Relaxed structures: amorphous SiO2/HfO2 with an oxide layer of 75% Te and 25% B

Each slab has the added oxide between SiO2 below and HfO2 above. Learned potentials melted, quenched and relaxed it. DFT then relaxed only its middle, for up to 12 steps.

A slab (B2Hf24O111Si24Te6), relaxed in r2SCAN:
167
Lattice="10.5 0 0 0 10.5 0 0 0 30" pbc="T T F"
O 1.223 1.496 5.444
O 0.797 4.043 5.437
O 8.543 4.627 5.413
O 10.306 6.548 5.435
O 3.434 2.932 5.728
O 5.775 4.204 5.674
O 0.224 9.252 5.773
Si 10.056 5 5.917
Si 1.808 2.898 6.053
Si 1.114 0.074 6.225
Si 7.151 4.893 6.237
O 6.842 6.506 6.269
O 2.092 7.518 6.265
Si 0.482 7.724 6.317
O 2.669 10.062 6.279
Si 4.738 3.371 6.631
O 4.549 8.046 6.575
Si 3.081 8.616 6.913
Si 5.918 7.465 7.206
O 5.706 2.26 7.401
O 10.038 4.964 7.548
O 0.391 0.531 7.593
O 1.788 3.089 7.69
O 7.397 4.171 7.684
O 6.677 8.809 7.688
O 8.363 1.619 7.778
O 4.088 4.281 7.827
O 0.072 7.45 7.893
Si 7.131 2.637 8.168
Si 9.507 0.617 8.401
O 5.611 6.534 8.498
O 2.691 8.867 8.478
O 8.942 9.605 8.506
Si 2.647 4.184 8.563
O 1.87 5.605 8.552
Si 0.286 5.98 8.573
Si 7.537 9.067 9.033
O 6.822 2.489 9.726
O 9.63 1.125 9.923
Si 6.502 6.434 9.884
O 7.551 7.679 9.858
O 10.093 6.097 10.008
Si 2.944 9.388 9.996
O 6.893 10.135 10.034
O 4.323 10.245 10.032
O 2.954 3.704 10.065
O 7.509 5.207 10.218
O 9.675 3.684 10.475
O 1.802 10.373 10.643
Si 9.043 5.145 10.789
O 5.382 6.508 11.041
O 3.177 8.079 10.958
Si 5.614 10.187 11.011
Si 9.498 2.21 11.096
Si 6.507 2.389 11.305
Si 3.596 3.406 11.531
O 5.242 3.394 11.55
Si 4.494 7.609 11.809
Si 1.687 0.94 11.891
O 5.865 1.005 11.87
O 2.975 1.925 11.921
O 8.06 2.338 11.915
O 0.305 1.806 11.983
O 5.427 8.928 12.014
O 9.078 5.546 12.339
O 3.06 4.469 12.595
O 4.05 6.995 13.239
O 1.712 0.039 13.264
Te 2.461 6.081 13.771
O 7.012 4.545 14.12
Te 8.731 5.004 14.192
O 8.735 6.892 14.616
O 10.404 1.629 14.936
Te 0.943 0.04 15.029
O 7.944 9.066 14.957
Te 2.639 2.978 15.117
O 2.248 7.479 15.121
O 3.083 4.961 15.177
B 7.832 7.74 15.217
O 4.412 2.521 15.531
Te 7.176 0.249 15.84
O 2.331 0.985 15.844
O 6.879 7.228 16.07
O 5.765 9.654 16.587
B 5.141 2.547 16.749
O 1.569 3.443 16.735
O 4.332 7.455 16.739
Si 2.677 7.579 16.711
O 9.164 4.06 16.774
O 6.19 1.709 16.893
Te 10.242 2.586 17.007
Si 5.807 8.035 16.967
O 8.53 0.021 17.137
O 2.093 9.038 17.16
O 2.011 6.384 17.562
O 4.713 3.424 17.693
O 6.322 8.156 18.52
O 0.058 3.385 18.831
O 0.227 0.701 18.943
Hf 1.732 4.94 18.925
O 0.056 8.681 18.941
O 3.613 0.547 19.031
O 7.241 3.227 19.012
O 7.125 5.739 18.982
O 10.401 5.883 19.058
O 3.653 8.499 19.103
Hf 1.9 9.643 19.11
Hf 9.01 10.005 19.123
Hf 5.505 4.478 19.206
O 3.706 5.479 19.235
O 7.052 0.281 19.275
Hf 8.799 4.565 19.356
Hf 5.244 9.785 19.439
O 2.088 3.135 20.154
O 8.602 8.4 20.388
Hf 7.141 1.893 20.507
Hf 0.236 2.005 20.505
Hf 3.593 7.096 20.537
Hf 6.996 7.162 20.479
Hf 10.493 7.304 20.478
Hf 3.565 1.85 20.557
O 5.245 3.039 20.562
O 1.804 8.331 20.692
O 8.971 3.127 20.79
O 1.758 5.85 20.844
O 8.987 0.625 20.886
O 5.386 8.383 20.895
O 1.835 0.633 20.999
O 5.306 0.588 21.036
O 5.417 5.811 20.986
O 8.767 5.875 20.996
O 0.086 1.748 22.636
O 3.592 1.745 22.63
O 7.098 1.745 22.631
O 0.096 7.001 22.644
O 3.602 7 22.636
O 7.096 6.998 22.639
O 0.093 4.474 22.834
O 3.596 4.472 22.821
O 7.096 4.47 22.83
O 0.091 9.72 22.836
O 3.592 9.72 22.829
O 7.096 9.717 22.832
Hf 1.842 0.337 23.119
Hf 5.345 0.334 23.113
Hf 8.842 0.337 23.12
Hf 1.847 5.59 23.12
Hf 5.346 5.589 23.118
Hf 8.844 5.59 23.126
Hf 0.092 3.002 24.22
Hf 3.594 3.002 24.212
Hf 7.093 2.997 24.217
Hf 0.093 8.253 24.23
Hf 3.595 8.251 24.223
Hf 7.094 8.25 24.226
O 1.842 1.71 24.587
O 5.345 1.706 24.582
O 8.84 1.707 24.593
O 5.341 4.148 24.643
O 8.842 4.149 24.65
O 1.847 4.15 24.642
O 1.852 6.959 24.595
O 5.345 6.956 24.596
O 8.843 6.958 24.602
O 1.843 9.402 24.65
O 5.343 9.399 24.646
O 8.842 9.401 24.654

A slab (B2Hf24O111Si24Te6), relaxed in r2SCAN:
167
Lattice="10.5 0 0 0 10.5 0 0 0 30" pbc="T T F"
O 5.078 5.465 5.408
O 4.267 8.167 5.355
O 4.216 2.88 5.483
O 3.462 0.288 5.598
O 9.48 2.924 5.795
O 6.843 3.628 5.847
O 1.594 2.156 5.877
Si 5.203 6.975 6.034
O 1.657 8.867 5.994
Si 5.261 3.991 6.108
O 6.788 7.422 6.136
Si 3.259 9.254 6.105
O 10.28 0.239 6.23
Si 3.172 1.799 6.154
O 8.656 5.58 6.317
Si 0.085 1.847 6.426
Si 8.335 3.964 6.422
O 9.494 8.159 6.366
Si 0.212 9.227 6.717
Si 8.275 7.118 6.798
O 4.516 6.729 7.473
O 4.916 3.97 7.72
O 3.715 9.208 7.675
O 3.427 1.845 7.765
O 0.013 2.103 8.027
O 8.313 3.641 8.002
O 0.502 9.185 8.335
O 8.092 7.309 8.418
Si 3.869 7.798 8.473
Si 4.4 2.756 8.694
Si 9.313 2.744 8.896
O 2.362 7.375 8.901
O 5.733 1.923 9.088
O 8.311 1.629 9.486
Si 1.091 8.187 9.474
O 3.53 3.302 9.919
Si 8.707 7.156 9.905
O 10.359 7.2 9.912
O 4.465 8.265 9.91
O 9.963 3.596 10.102
Si 6.918 2.063 10.211
O 8.099 5.835 10.608
O 1.848 8.948 10.712
O 6.868 3.591 10.752
O 8.2 8.404 10.78
Si 3.436 8.681 11.13
O 5.486 5.756 11.319
Si 3.003 3.255 11.448
Si 6.952 5.052 11.439
O 7.016 1.143 11.554
O 1.453 2.837 11.608
Si 10.412 3.362 11.646
O 3.955 10.034 11.812
O 3.128 4.765 12.02
O 3.428 7.37 12.084
O 3.955 2.186 12.211
O 9.464 2.164 12.247
Si 4.198 5.962 12.293
Si 8.242 8.536 12.39
O 10.262 4.742 12.482
Si 8.31 1.067 12.566
O 8.879 10.033 12.599
Si 3.993 0.715 12.915
O 7.313 4.96 13.036
O 6.773 8.288 12.993
O 9.235 7.376 13.051
Te 0.381 6.426 13.398
O 2.635 0.599 13.801
O 5.304 0.586 13.814
O 4.597 5.871 13.847
O 7.795 1.343 14.081
B 6.473 8.293 14.422
O 5.003 8.442 14.638
Te 6.29 5.257 14.715
Si 6.591 0.474 14.806
O 0.79 2.211 14.803
O 0.628 7.995 14.934
O 0.353 5.42 14.976
O 6.928 6.991 15.036
O 7.128 9.445 15.031
Si 2.054 1.204 15.189
Te 10.251 9.562 15.452
Te 10.053 3.303 15.776
O 1.389 10.424 15.968
O 3.185 1.879 16.058
Te 3.911 8.29 16.144
O 6.244 1.196 16.166
O 7.309 4.693 16.578
O 0.986 3.86 16.992
Te 1.878 5.542 16.971
O 4.617 6.765 17.01
O 9.655 2.184 17.199
O 9.827 9.299 17.216
O 4.49 9.748 17.185
Hf 4.737 1.632 17.328
O 5.293 3.51 17.265
B 6.326 4.383 17.465
O 0.474 6.401 17.774
O 2.872 5.112 18.621
O 6.235 5.074 18.681
O 5.694 0.844 18.949
O 3.19 0.946 18.867
O 3.181 8.015 19.027
O 8.306 1.009 19.07
O 8.37 7.957 19.061
O 5.71 8.142 19.099
O 8.944 4.548 19.186
Hf 4.704 6.444 19.156
Hf 9.45 9.784 19.173
Hf 9.658 2.56 19.273
Hf 9.73 6.479 19.419
Hf 4.471 9.768 19.387
O 0.295 0.729 19.722
O 0.29 8.405 19.844
O 0.987 3.107 19.947
Hf 2.104 1.267 20.444
Hf 7.229 4.564 20.535
Hf 6.938 1.127 20.576
O 6.14 2.948 20.616
Hf 2.215 4.538 20.577
O 0.85 6.054 20.585
Hf 1.998 7.877 20.607
Hf 7.065 8.079 20.641
O 6.012 6.264 20.787
O 5.844 9.826 20.947
O 8.636 2.739 21.038
O 3.404 6.266 20.973
O 8.465 9.747 21.016
O 2.984 9.816 20.96
O 3.254 2.854 21.083
O 8.549 6.358 21.091
O 2.116 1.059 22.7
O 7.366 1.056 22.7
O 2.116 4.557 22.702
O 7.364 4.558 22.702
O 2.116 8.058 22.699
O 7.366 8.054 22.699
O 4.644 1.058 22.901
O 9.896 1.055 22.9
O 4.644 4.561 22.9
O 9.894 4.552 22.901
O 4.645 8.058 22.898
O 9.895 8.055 22.898
Hf 3.533 2.809 23.184
Hf 8.783 2.804 23.186
Hf 3.533 6.31 23.185
Hf 8.784 6.304 23.184
Hf 3.533 9.807 23.185
Hf 8.784 9.806 23.184
Hf 0.872 1.053 24.288
Hf 6.119 1.056 24.287
Hf 0.87 4.553 24.287
Hf 6.118 4.558 24.288
Hf 0.869 8.054 24.286
Hf 6.121 8.056 24.286
O 2.167 2.805 24.658
O 4.973 2.81 24.713
O 7.414 2.805 24.657
O 10.226 2.803 24.712
O 2.167 6.308 24.658
O 4.976 6.31 24.712
O 7.418 6.309 24.659
O 10.227 6.304 24.709
O 2.167 9.806 24.658
O 4.975 9.806 24.712
O 7.416 9.809 24.656
O 10.226 9.804 24.711

A slab (B2Hf24O111Si24Te6), relaxed in r2SCAN:
167
Lattice="10.5 0 0 0 10.5 0 0 0 30" pbc="T T F"
O 6.141 0.869 5.325
O 4.824 8.987 5.446
O 5.346 5.989 5.504
O 8.602 1.873 5.612
O 6.362 3.542 5.552
O 3.577 0.885 5.946
Si 7.016 2.098 5.952
Si 4.957 0.007 6.054
O 0.947 1.643 6.086
O 10.083 3.88 6.075
O 9.335 6.486 6.136
Si 5.143 7.518 6.114
O 1.465 5.712 6.18
Si 9.977 2.309 6.421
Si 5.979 4.816 6.482
Si 10.425 5.354 6.632
O 6.708 7.78 6.594
O 1.809 9.721 6.738
Si 2.174 0.802 6.766
Si 7.979 6.825 7.012
O 3.753 7.246 6.977
O 7.331 5.355 7.201
Si 2.366 6.455 7.331
O 6.782 2.084 7.565
O 5.356 10.391 7.651
O 5.014 4.557 7.762
O 1.222 7.476 7.876
O 9.706 1.882 7.968
Si 1.21 9.049 8.086
O 10.347 5.186 8.247
O 8.545 7.534 8.332
Si 6.513 0.741 8.422
O 2.41 1.189 8.362
O 10.334 9.829 8.361
O 7.905 10.429 8.441
O 2.702 5.34 8.458
Si 9.359 0.531 8.802
Si 4.13 4.897 9.079
Si 9.349 6.295 9.175
O 2.22 9.333 9.336
Si 2.583 0.359 9.765
O 5.227 5.854 9.832
O 6.208 1.186 9.909
O 8.082 5.62 9.957
O 3.659 3.795 10.211
O 10.241 7.074 10.27
O 9.445 0.774 10.408
O 3.942 0.318 10.614
O 1.473 1.018 10.723
Si 6.609 5.688 10.7
Si 5.417 0.631 11.191
Si 0.163 0.437 11.436
O 6.63 4.243 11.435
Si 10.005 7.996 11.595
O 0.411 9.324 11.574
O 6.493 7.003 11.652
O 6.093 9.743 11.729
Si 3.107 3.998 11.757
O 1.921 5.099 11.774
O 8.503 8.55 11.76
O 5.454 1.881 12.216
Si 6.952 8.446 12.224
O 2.579 2.62 12.489
Si 5.764 3.459 12.572
O 4.397 4.354 12.663
Te 0.181 5.069 12.761
O 0.022 6.998 12.787
O 10.474 1.093 12.903
O 2.602 0.189 13.663
O 6.916 8.409 13.853
O 6.527 3.458 13.958
O 8.374 0.362 14.183
Te 2.374 2.027 14.319
O 9.02 5.179 14.252
Te 2.052 8.976 14.348
Si 9.963 0.436 14.36
O 1.093 5.028 14.36
O 4.159 8.295 14.35
O 0.144 9.449 14.443
O 5.84 6.156 15.017
O 4.036 2.018 15.099
Te 5.713 7.971 15.276
Te 6.903 0.99 15.415
O 10.47 1.309 15.61
Hf 6.875 4.505 15.63
Te 9.937 5.702 15.823
O 7.92 2.57 15.87
O 2.293 9.393 16.13
O 10.423 3.918 16.476
O 8.279 5.544 16.7
O 8.222 0.151 16.765
O 5.542 3.936 16.839
O 2.585 3.45 16.911
O 5.845 1.107 16.998
Hf 9.362 2.052 17.295
Hf 4.349 2.444 17.267
Si 1.216 3.892 17.562
B 8.349 10.091 18.044
Hf 2.705 9.322 18.113
O 3.584 0.651 18.3
O 1.086 5.325 18.266
O 4.195 8.148 18.282
O 0.641 2.606 18.419
O 8.201 2.944 18.572
O 7.822 8.99 18.553
O 9.226 0.455 18.734
O 1.135 8.255 18.788
O 4.567 2.731 19.273
O 4.344 5.823 19.716
O 0.772 0.357 19.965
B 9.841 0.353 20.111
Hf 4.431 0.755 20.174
Hf 0.887 5.638 20.25
Hf 4.381 7.724 20.252
O 3.044 9.477 20.282
O 5.726 9.61 20.337
Hf 0.999 2.505 20.493
Hf 7.809 3.091 20.495
O 2.271 4.134 20.543
O 10.098 4.115 20.543
Hf 4.482 4.178 20.636
Hf 7.482 8.745 20.56
Hf 0.949 8.833 20.632
O 9.432 9.634 20.738
O 6.447 4.394 20.793
O 9.542 1.585 20.907
O 10.088 7.048 20.933
O 6.307 1.646 20.959
O 2.438 7.029 20.999
O 6.324 7.195 20.955
O 2.822 1.616 21.059
O 0.973 2.961 22.631
O 4.467 2.963 22.629
O 7.975 2.96 22.627
O 0.972 8.21 22.625
O 4.467 8.212 22.625
O 7.974 8.21 22.623
O 0.976 0.434 22.82
O 4.475 0.437 22.819
O 7.976 0.435 22.821
O 0.977 5.682 22.821
O 4.474 5.686 22.82
O 7.977 5.684 22.815
Hf 2.724 1.554 23.113
Hf 6.226 1.552 23.111
Hf 9.727 1.552 23.113
Hf 2.725 6.803 23.112
Hf 6.227 6.802 23.107
Hf 9.727 6.801 23.108
Hf 0.976 4.217 24.214
Hf 4.475 4.22 24.212
Hf 7.977 4.218 24.208
Hf 0.975 9.465 24.21
Hf 4.474 9.469 24.21
Hf 7.976 9.464 24.208
O 2.726 0.118 24.639
O 6.225 0.116 24.638
O 9.726 0.115 24.64
O 2.724 2.927 24.585
O 6.224 2.928 24.579
O 9.726 2.925 24.583
O 2.728 5.369 24.642
O 6.228 5.368 24.635
O 9.724 5.367 24.637
O 2.723 8.176 24.581
O 6.225 8.176 24.575
O 9.725 8.173 24.578

A slab (B2Hf24O111Si24Te6), relaxed in r2SCAN:
167
Lattice="10.5 0 0 0 10.5 0 0 0 30" pbc="T T F"
O 1.266 4.502 5.396
O 0.423 7.21 5.505
O 9.204 5.132 5.574
O 2.024 1.841 5.722
O 6.231 4.824 5.761
O 7.524 7.031 5.83
O 1.295 9.807 5.79
O 9.134 9.117 5.945
O 6.347 9.361 5.911
Si 0.225 5.643 5.961
O 3.734 3.728 6.106
Si 2.143 3.384 6.226
Si 7.704 5.474 6.168
Si 0.193 8.676 6.23
O 3.873 10.435 6.314
Si 7.675 8.526 6.392
Si 2.305 0.413 6.455
Si 4.957 4.532 6.79
Si 5.14 9.681 6.987
O 4.251 5.845 7.428
O 0.579 5.734 7.555
O 7.866 5.01 7.716
O 4.654 8.32 7.726
O 1.551 3.405 7.767
O 0.396 8.59 7.821
O 2.048 0.667 8.039
O 5.615 3.677 8.007
O 7.579 8.41 8.017
O 5.914 10.472 8.188
O 7.849 2.363 8.456
Si 7.139 3.821 8.536
Si 4.088 7.032 8.516
Si 1.022 4.642 8.679
O 2.556 7.418 8.866
Si 7.001 9.549 9.011
Si 1.189 8.236 9.17
O 10.441 1.384 9.369
O 8.246 10.477 9.439
Si 1.425 0.688 9.521
Si 8.806 1.489 9.542
O 10.066 4.666 9.502
O 4.705 6.643 9.945
O 0.07 7.324 9.911
O 2.027 4.821 9.966
O 1.382 9.619 9.995
O 7.053 4.18 10.084
O 6.35 8.85 10.294
O 2.45 1.429 10.55
Si 9.91 5.983 10.5
O 8.35 6.253 10.916
O 8.607 1.904 11.09
O 4.63 0.055 11.253
O 4.649 2.756 11.43
Si 7.492 4.955 11.406
Si 3.979 6.778 11.394
Si 3.73 1.382 11.583
Si 1.846 5.248 11.607
O 2.364 6.902 11.57
Si 5.585 9.312 11.655
O 0.251 5.614 11.809
O 3.786 5.202 11.903
O 4.699 8.005 12.144
O 6.12 5.101 12.233
Si 4.868 4.053 12.393
O 8.44 4.126 12.38
Si 8.806 2.58 12.546
Te 8.661 8.921 12.59
O 1.844 4.068 12.763
O 6.71 9.622 12.752
O 0.172 8.668 12.88
O 3.301 1.264 13.118
O 10.281 2.536 13.159
O 7.768 1.9 13.608
O 8.243 7.476 13.745
O 9.022 10.405 13.678
Si 0.801 3.537 13.944
O 4.706 3.646 13.925
Te 1.771 8.612 13.852
B 8.084 0.738 14.259
Hf 3.552 2.286 14.805
O 0.115 4.717 14.841
B 7.423 7.339 14.881
O 1.642 2.647 14.994
O 2.733 5.356 15.089
O 1.065 7.528 15.241
O 1.799 9.988 15.16
O 3.906 7.736 15.304
O 7.282 6.089 15.367
O 7.636 0.486 15.498
O 6.876 8.432 15.492
O 4.86 1.168 15.757
Te 4.261 5.779 16.123
Hf 1.123 5.704 16.241
O 9.608 9.252 16.185
O 7.387 3.46 16.404
Hf 6.537 1.764 16.618
Te 4.555 8.959 16.597
O 4.066 3.6 16.685
Hf 0.913 9.207 16.869
Hf 7.946 9.206 17.05
Hf 7.584 5.239 17.153
O 2.938 6.053 17.501
O 5.16 7.402 17.466
O 0.986 4.242 17.73
O 0.603 7.294 17.75
O 8.019 7.266 17.744
O 2.973 9.005 17.654
O 7.256 0.4 17.967
O 2.781 1.64 18.099
O 0.617 0.11 18.21
O 6.033 5.271 18.317
O 5.544 2.117 18.451
Te 3.886 3.067 18.506
O 9.172 5.173 18.54
O 9.409 2.42 18.572
O 9.053 9.19 19.057
Te 10.407 3.857 19.208
O 5.857 9.049 19.23
Hf 2.262 7.158 19.274
Hf 5.885 7.024 19.413
Hf 9.376 7.229 19.352
Hf 9.501 0.598 19.579
Hf 2.251 0.292 19.668
Hf 5.998 0.415 19.776
O 1.781 8.912 19.829
O 0.623 6.481 20.192
O 4.065 6.795 20.158
O 4.115 1.041 20.266
O 7.716 1.204 20.348
O 0.714 1.368 20.342
O 7.682 6.825 20.301
O 2.424 0 21.924
O 9.421 -0.001 21.927
O 5.933 5.245 21.927
O 9.429 5.249 21.924
O 2.429 5.254 21.924
O 5.931 10.496 21.929
O 2.43 2.524 22.125
O 5.93 2.521 22.132
O 9.428 2.524 22.128
O 2.428 7.776 22.11
O 5.927 7.77 22.117
O 9.425 7.774 22.114
Hf 0.677 1.41 22.413
Hf 4.178 1.41 22.42
Hf 7.679 1.407 22.421
Hf 0.676 6.659 22.402
Hf 4.175 6.657 22.408
Hf 7.677 6.655 22.408
Hf 2.43 3.996 23.51
Hf 5.931 3.992 23.514
Hf 9.431 3.995 23.512
Hf 2.426 9.24 23.503
Hf 5.928 9.237 23.508
Hf 9.426 9.238 23.506
O 0.673 0.029 23.878
O 4.172 0.028 23.882
O 7.675 0.026 23.887
O 0.681 2.844 23.941
O 4.179 2.844 23.946
O 7.681 2.842 23.949
O 0.679 5.285 23.875
O 4.177 5.283 23.88
O 7.682 5.282 23.882
O 0.677 8.088 23.93
O 4.174 8.088 23.934
O 7.676 8.086 23.934

A slab (B2Hf24O111Si24Te6), relaxed in r2SCAN:
167
Lattice="10.5 0 0 0 10.5 0 0 0 30" pbc="T T F"
O 4.432 2.27 5.398
O 1.666 3.479 5.515
O 6.175 0.134 5.683
O 9.395 3.806 5.742
O 7.003 2.709 5.816
Si 5.783 1.675 6.125
Si 3.135 2.977 6.131
O 8.606 9.774 6.067
O 6.801 7.912 6.34
O 7.207 5.324 6.358
O 0.163 8.031 6.39
Si 0.353 3.848 6.466
Si 7.929 3.869 6.468
Si 7.053 9.508 6.509
O 0.58 0.2 6.623
O 3.737 4.37 6.696
O 2.503 6.864 6.843
Si 10.016 9.482 6.806
O 2.725 1.775 7.136
O 0.433 5.36 7.083
Si 6.63 6.561 7.245
Si 0.928 6.899 7.296
Si 3.577 5.791 7.442
O 5.041 6.431 7.533
Si 1.262 1.297 7.626
O 0.365 2.667 7.613
O 5.627 1.62 7.759
O 8.175 3.65 8.055
O 6.676 9.743 8.082
O 9.646 9.429 8.374
O 7.392 6.573 8.689
Si 6.426 0.661 8.817
O 2.892 5.455 8.873
O 0.65 7.372 8.851
O 1.536 0.612 9.055
O 7.923 1.244 9.08
Si 8.287 2.768 9.4
Si 10.27 8.552 9.584
O 9.294 5.456 9.816
O 9.761 2.853 10.031
Si 8.198 6.605 10.073
O 5.674 0.48 10.214
O 3.172 9.307 10.204
Si 2.627 4.732 10.302
O 9.006 7.965 10.374
Si 1.935 10.334 10.378
O 1.083 4.492 10.471
O 3.356 3.306 10.592
O 7.356 3.305 10.652
Si 10.047 4.328 10.663
O 0.618 9.413 10.678
O 4.932 7.392 10.919
O 7.319 6.394 11.404
Si 3.941 8.531 11.431
O 2.285 0.973 11.488
O 2.932 5.683 11.577
Si 5.52 0.446 11.826
Si 3.208 2.278 11.871
Te 5.606 5.703 11.881
O 9.362 4.375 12.121
O 4.718 1.795 12.232
Si 7.928 3.598 12.187
O 4.679 9.674 12.286
O 2.776 8.047 12.465
O 6.909 0.271 12.609
O 0.594 6.492 12.674
Si 2.215 6.567 12.731
O 8.431 2.273 12.975
O 6.757 4.352 12.964
O 2.558 3.038 13.136
O 5.234 6.496 13.528
O 9.316 10.271 13.548
Si 8.069 0.797 13.573
B 10.417 7.235 13.632
Te 0.691 10.234 14.028
O 9.175 6.862 14.055
O 2.619 5.984 14.189
O 0.555 8.307 14.17
O 0.377 2.077 14.294
Si 1.971 2.467 14.582
O 2.676 1.066 14.904
O 7.765 1.185 15.108
O 4.674 4.274 15.256
Hf 9.296 2.797 15.442
Te 4.103 6.049 15.356
Te 5.904 2.725 15.461
O 7.426 3.744 15.649
O 2.009 3.59 15.719
O 9.808 4.746 15.655
Te 8.663 6.206 15.801
O 0.573 10.16 15.923
O 2.776 5.59 16.8
B 2.029 4.346 16.891
O 9.789 7.143 16.921
O 9.948 2.069 16.997
Te 2.133 10.4 17.101
O 5.608 2.436 17.188
O 2.351 8.571 17.27
O 1.478 4.005 18.03
O 0.872 0.262 18.536
O 7.965 5.717 18.705
O 4.701 8.237 18.734
O 4.713 0.492 18.771
O 8.013 0.453 18.752
O 8.014 2.94 18.8
O 4.658 5.721 18.752
Hf 2.995 7.042 18.757
O 7.903 8.232 18.808
Hf 9.633 1.745 18.944
Hf 6.322 1.675 19.01
O 1.06 6.398 18.97
Hf 9.616 7.026 19.015
Hf 6.282 7.106 19.293
O 2.605 8.599 20.039
O 10.066 3.373 20.103
Hf 1.209 4.592 20.086
O 6.052 3.278 20.213
Hf 8.057 4.395 20.224
O 9.971 8.61 20.208
Hf 4.473 9.745 20.244
O 2.82 3.428 20.253
Hf 8.039 9.64 20.312
Hf 4.446 4.469 20.366
Hf 1.14 9.878 20.411
O 9.815 0.609 20.722
O 9.669 5.807 20.695
O 2.9 5.967 20.687
O 6.269 8.554 20.688
O 2.807 0.472 20.837
O 6.383 0.579 20.767
O 6.377 5.775 20.809
O 1.065 4.668 22.423
O 4.564 4.671 22.421
O 8.074 4.67 22.423
O 1.067 9.918 22.422
O 4.568 9.922 22.422
O 8.074 9.918 22.423
O 1.066 1.947 22.618
O 4.563 1.949 22.615
O 8.063 1.947 22.62
O 1.062 7.196 22.622
O 4.562 7.198 22.619
O 8.06 7.196 22.621
Hf 2.814 0.835 22.906
Hf 6.312 0.837 22.907
Hf 9.815 0.833 22.906
Hf 2.812 6.086 22.908
Hf 6.311 6.085 22.909
Hf 9.812 6.083 22.909
Hf 1.066 3.42 24.007
Hf 4.563 3.421 24.006
Hf 8.067 3.42 24.007
Hf 1.063 8.671 24.008
Hf 4.563 8.671 24.007
Hf 8.064 8.67 24.008
O 2.815 2.274 24.432
O 6.311 2.275 24.431
O 9.815 2.274 24.43
O 2.813 4.716 24.38
O 6.314 4.714 24.378
O 9.816 4.715 24.382
O 2.814 7.526 24.433
O 6.309 7.524 24.435
O 9.811 7.524 24.432
O 2.813 9.966 24.378
O 6.315 9.965 24.377
O 9.815 9.964 24.38
